Relaxed structures: C2/c Y2SiO5(10-1) on P4/n SrBr2(100)

2 cells of Y2SiO5(10-1) on 2 of SrBr2(100), with [010] along [01-1]; the film is strained by +2.4% and −4.2% in the plane and +0.9% along its normal. The learned potential PET-MAD placed the film on the substrate, for up to three pairs of terminations. DFT then relaxed up to 6 Å on each side of the interface, with the rest of the substrate held and the rest of the film rigid, and the same atoms of each slab alone.

The interface (Br80O160Si32Sr40Y64), relaxed in r2SCAN+rVV10:
376
Lattice="7.0854 11.5981 0 -7.0854 11.5981 0 0 0 57.6" pbc="T T F"
Br 3.372 5.701 6.604
Br 3.372 17.299 6.604
Br -6.223 10.399 7.516
Br 0.862 10.399 7.516
Sr 2.038 7.848 8.396
Sr 2.038 19.446 8.396
Sr -2.002 4.109 8.468
Sr -2.002 15.707 8.468
Br 0.535 2.468 8.861
Br 0.535 14.066 8.861
Br -2.432 9.037 9.146
Br 4.653 9.037 9.146
Br -0.047 5.952 9.769
Br -0.047 17.55 9.769
Sr -0.741 11.437 9.891
Sr 6.344 11.437 9.891
Br 3.467 5.766 10.279
Br 3.467 17.364 10.279
Br -2.803 13.844 10.824
Br 4.283 13.844 10.824
Br 0.874 9.146 11.118
Br 0.874 20.744 11.118
Sr 1.607 3.85 11.654
Sr 1.607 15.448 11.654
Sr -1.761 7.611 11.908
Sr -1.761 19.209 11.908
Br -6.361 12.617 12.407
Br 0.724 12.617 12.407
Br -2.575 10.604 12.512
Br 4.51 10.604 12.512
Br -0.756 4.777 13.406
Br 2.64 6.888 13.372
Br -0.756 16.375 13.406
Br 2.64 18.486 13.372
Sr -5.324 9.879 13.938
Sr 1.761 9.879 13.938
Sr -1.761 13.479 14.1
Sr 5.324 13.479 14.1
Br -4.446 14.95 14.73
Br 2.64 14.95 14.73
Br -0.756 8.212 14.797
Br -0.756 19.811 14.797
Br 0 0 15.819
Sr 1.004 5.799 15.819
Br -3.543 11.598 15.819
Br 0 11.598 15.819
Br 3.543 11.598 15.819
Sr 1.004 17.397 15.819
Br -0.756 3.386 16.841
Br -0.756 14.984 16.841
Br -4.446 8.246 16.908
Br 2.64 8.246 16.908
Sr -1.761 9.717 17.538
Sr 5.324 9.718 17.538
Sr -5.324 13.317 17.7
Sr 1.761 13.317 17.7
Br -0.756 6.821 18.232
Br -0.756 18.419 18.232
Br 2.64 4.71 18.266
Br 2.64 16.308 18.266
Br -6.33 10.576 19.205
Br 0.756 10.576 19.205
Br -2.64 12.687 19.171
Br 4.446 12.687 19.171
Sr -1.761 4.08 19.738
Sr -1.761 15.678 19.738
Sr 1.761 7.68 19.899
Sr 1.761 19.278 19.899
Br -2.64 9.151 20.529
Br 4.446 9.151 20.529
Br 0.756 2.413 20.596
Br 0.756 14.011 20.596
Br -3.543 5.799 21.618
Br 0 5.799 21.618
Br 3.543 5.799 21.618
Sr -1.004 11.598 21.618
Sr 6.082 11.598 21.618
Br 0 17.397 21.618
Br 0.756 9.185 22.64
Br 0.756 20.783 22.64
Br -2.64 14.045 22.707
Br 4.446 14.045 22.707
Sr 1.761 3.918 23.337
Sr 1.761 15.517 23.337
Sr -1.761 7.518 23.499
Sr -1.761 19.116 23.499
Br -6.33 12.62 24.032
Br 0.756 12.62 24.032
Br -2.64 10.509 24.065
Br 4.446 10.509 24.065
Br 2.57 6.949 24.839
Br 2.608 18.45 24.899
Br -0.767 4.686 24.979
Br -0.692 16.291 25.005
Sr 1.688 9.853 25.492
Sr -5.385 9.905 25.585
Sr -1.839 13.393 25.622
Sr 5.39 13.374 25.77
Br -0.813 8.079 26.407
Br -4.149 15.374 26.426
Br -0.78 19.7 26.368
Br 2.701 15.063 26.569
Sr 0.956 5.848 27.236
Br 3.385 11.588 27.229
Br -3.913 11.971 27.151
Br -0.351 11.305 27.402
Sr 0.99 17.497 27.385
Br 6.913 11.399 27.493
Br -4.076 8.084 28.339
Br 2.694 8.304 28.318
Br -0.371 3.217 28.42
Br -0.862 15.082 28.436
Sr 1.385 13.15 28.828
Sr 5.218 9.924 29.51
Sr -1.412 9.155 29.629
Sr -4.678 14.254 29.605
Br -0.174 18.754 30.047
Br 0.15 6.489 30.123
Br -2.756 12.057 30.248
Br 3.725 12.591 30.477
O -0.249 22.746 30.848
O 0.512 9.934 30.856
O -3.147 15.591 30.875
O 3.391 17.012 30.868
O 0.288 12.643 31.075
Y -4.372 7.439 31.249
Y -0.721 1.71 31.29
O 3.597 6.733 31.275
Y 2.191 8.426 31.274
O -5.149 9.517 31.345
Y -1.261 14.393 31.342
O -1.566 3.698 31.406
O 1.109 2.682 31.726
O -2.552 8.55 31.724
O 4.028 9.422 31.721
Si 0.293 11.177 31.894
Si -3.338 16.836 31.917
Si 0.681 21.967 31.938
O 0.503 15.271 31.968
Si 4.263 16.207 31.951
Y 0.145 4.773 32.555
Y -3.447 10.565 32.576
Y 1.919 13.614 32.61
Y -1.683 19.266 32.556
O -1.055 11.012 32.794
O -1.958 17.008 32.786
O 2.448 5.034 32.87
O -1.968 5.616 32.912
O -5.592 11.428 32.868
O 1.589 11.363 32.856
O 3.361 15.261 32.917
O -0.25 21.01 32.858
O 1.934 8.725 33.445
O -0.738 1.437 33.472
O -4.269 7.216 33.459
O -1.62 14.43 33.493
O 0.186 6.817 33.59
O -3.424 12.538 33.739
O 0.195 18.38 33.726
Y -2.016 7.604 33.805
Y 3.437 10.346 33.793
O 3.723 12.613 33.824
Y -5.562 13.398 33.865
Y -0.129 16.122 33.897
O 0.602 3.855 34.45
O 4.755 8.523 34.431
O -2.907 9.65 34.443
Si 1.011 7.89 34.472
Si 5.179 12.691 34.536
Si -2.555 13.642 34.536
O 1.242 14.334 34.503
Si 1.63 18.481 34.498
Y 2.446 5.027 35.124
Y -1.091 10.836 35.095
Y -0.297 20.983 35.137
O -0.153 8.775 35.205
O 5.408 11.216 35.194
O -3.696 14.578 35.243
Y 3.266 15.181 35.175
O 1.842 17.028 35.212
O 1.937 7.18 35.597
O -1.625 12.959 35.672
O 5.056 13.773 35.733
O 1.486 19.595 35.666
O -2.203 4.912 35.887
O -5.753 10.716 35.875
O 0.851 11.563 35.914
O -2.669 17.371 35.894
O 1.039 1.734 36.226
O -2.502 7.528 36.217
O 3.013 10.012 36.191
O -0.528 15.791 36.229
Y -0.41 3.574 36.374
Y 3.939 7.936 36.381
Y -3.946 9.365 36.363
Y 0.398 13.713 36.401
Si -2.34 6.095 36.988
Si 1.851 10.863 36.986
Si -5.882 11.894 36.988
Si -1.692 16.662 36.986
O 1.592 4.428 37.077
O -1.951 10.227 37.077
O 2.234 14.896 37.075
O -1.309 20.695 37.075
Y -0.54 8.387 37.577
Y 4.843 11.228 37.561
Y -4.083 14.186 37.577
Y 1.3 17.027 37.561
O -0.893 6.146 37.735
O -4.436 11.945 37.735
O 2.673 12 37.776
O -0.869 17.799 37.776
O -0.024 0.06 38.004
O -3.567 5.859 38.004
O 0.996 9.973 38.017
O -2.547 15.772 38.017
O -0.692 3.55 38.592
O 3.871 7.664 38.605
O -4.235 9.349 38.592
O 0.328 13.463 38.605
O 4.715 13.124 38.833
O 1.172 18.923 38.833
O 1.196 7.376 38.87
O -2.347 13.175 38.87
Y 0.844 5.135 39.032
Y -2.699 10.934 39.032
Y 2.546 13.899 39.047
Y -0.996 19.698 39.047
O -1.289 9.095 39.531
O 5.155 10.229 39.533
O -4.832 14.894 39.531
O 1.612 16.028 39.533
Si -1.546 2.662 39.624
Si 2.642 7.429 39.619
Si -5.089 8.461 39.624
Si -0.901 13.229 39.619
O 2.817 5.973 40.347
Y 0.689 9.921 40.274
Y 6.932 11.392 40.254
O -0.726 11.772 40.347
Y -2.854 15.72 40.274
Y 3.389 17.191 40.254
O 4.342 15.116 40.368
O 0.8 20.915 40.368
O -0.602 1.962 40.747
O -4.145 7.761 40.747
O 2.483 8.539 40.792
O -1.06 14.338 40.792
O 2.313 11.304 40.929
O -1.23 17.103 40.929
O -1.684 6.282 40.976
O -5.227 12.081 40.976
O 0.456 4.727 41.358
Y 4.107 9.924 41.448
O -3.087 10.526 41.358
O 1.98 13.871 41.376
Y 0.564 15.723 41.448
O -1.563 19.67 41.376
Y 1.411 2.651 41.47
Y -2.132 8.45 41.47
Si -0.74 5.583 42.1
Si -4.282 11.382 42.1
Si 2.156 12.413 42.102
Si -1.387 18.212 42.102
O -0.356 9.616 42.189
O 6.087 10.747 42.191
O -3.899 15.415 42.189
O 2.544 16.546 42.191
Y 2.253 5.949 42.675
Y -1.29 11.748 42.675
Y 3.955 14.705 42.691
Y 0.412 20.504 42.691
O 3.602 12.465 42.849
O 0.059 18.264 42.849
O 0.083 6.721 42.89
O -3.46 12.52 42.89
O -1.595 4.694 43.131
O -5.137 10.493 43.131
O 0.929 12.178 43.118
O -2.614 17.977 43.118
O 1.281 2.385 43.719
O -2.262 8.184 43.719
O 3.803 9.869 43.706
O 0.261 15.668 43.706
O 2.124 7.845 43.947
O -1.418 13.644 43.947
O 5.691 13.695 43.984
O 2.149 19.494 43.984
Y 5.339 11.454 44.146
Y 1.796 17.253 44.146
Y -0.044 8.62 44.161
Y -3.587 14.419 44.161
O 2.565 4.949 44.647
O -0.978 10.748 44.647
O 3.206 15.413 44.645
O -0.337 21.212 44.645
Si 0.052 2.15 44.733
Si -3.491 7.949 44.733
Si 2.949 8.981 44.738
Si -0.594 14.78 44.738
Y -1.902 4.642 45.388
Y -5.444 10.441 45.388
Y 0.799 11.911 45.368
Y -2.744 17.71 45.368
O 0.227 0.694 45.461
O -3.316 6.493 45.461
O 1.752 9.836 45.482
O -1.79 15.635 45.482
O -0.087 3.261 45.906
O 3.885 8.294 45.867
O -3.63 9.06 45.906
O 0.342 14.093 45.867
O -0.252 5.98 46.09
O -3.794 11.779 46.09
O 2.79 12.677 46.168
O -0.752 18.476 46.168
O -0.534 8.582 46.474
O 4.957 11.144 46.474
O -4.077 14.381 46.474
O 1.415 16.943 46.474
Y 1.546 4.606 46.631
Y -1.997 10.406 46.631
Y 2.309 14.836 46.656
Y -1.234 20.635 46.656
Si -0.38 7.135 47.214
Si 3.778 11.981 47.246
Si -3.923 12.934 47.214
Si 0.235 17.78 47.246
O 0.015 11.239 47.293
O 4.135 16.001 47.28
O -3.528 17.038 47.293
O 0.593 21.8 47.28
Y -0.333 0.79 47.833
Y -3.876 6.589 47.833
Y 1.485 9.365 47.821
Y -2.058 15.164 47.821
O 1.033 7.158 48.016
O -2.51 12.957 48.016
O 4.559 13.085 48.126
O 1.016 18.884 48.126
O -1.631 6.974 48.213
O 2.967 11.012 48.238
O -5.173 12.773 48.213
O -0.576 16.811 48.238
O 1.396 4.597 48.928
O 3.242 8.321 48.943
O -2.147 10.396 48.928
O -0.3 14.12 48.943
O 2.311 14.687 48.937
O -1.231 20.486 48.937
O -0.456 2.741 48.953
O -3.998 8.54 48.953
Y 2.998 6.098 49.229
Y -0.544 11.897 49.229
Y 4.521 15.199 49.205
Y 0.978 20.998 49.205
O -3.38 5.631 49.764
O 0.854 10.184 49.763
O -6.923 11.43 49.764
O -2.688 15.983 49.763
Si 0.421 3.732 49.916
Si 4.558 8.59 49.899
Si -3.121 9.531 49.916
Si 1.015 14.389 49.899
Y -1.723 6.695 50.37
Y 2.598 11.106 50.374
Y -5.266 12.494 50.37
Y -0.944 16.905 50.374
O -0.77 4.712 50.504
O -4.313 10.511 50.504
O 1.26 12.88 50.537
O -2.283 18.679 50.537
O 4.206 9.771 50.931
O 0.663 15.57 50.931
O 1.26 2.883 50.991
O -2.283 8.682 50.991
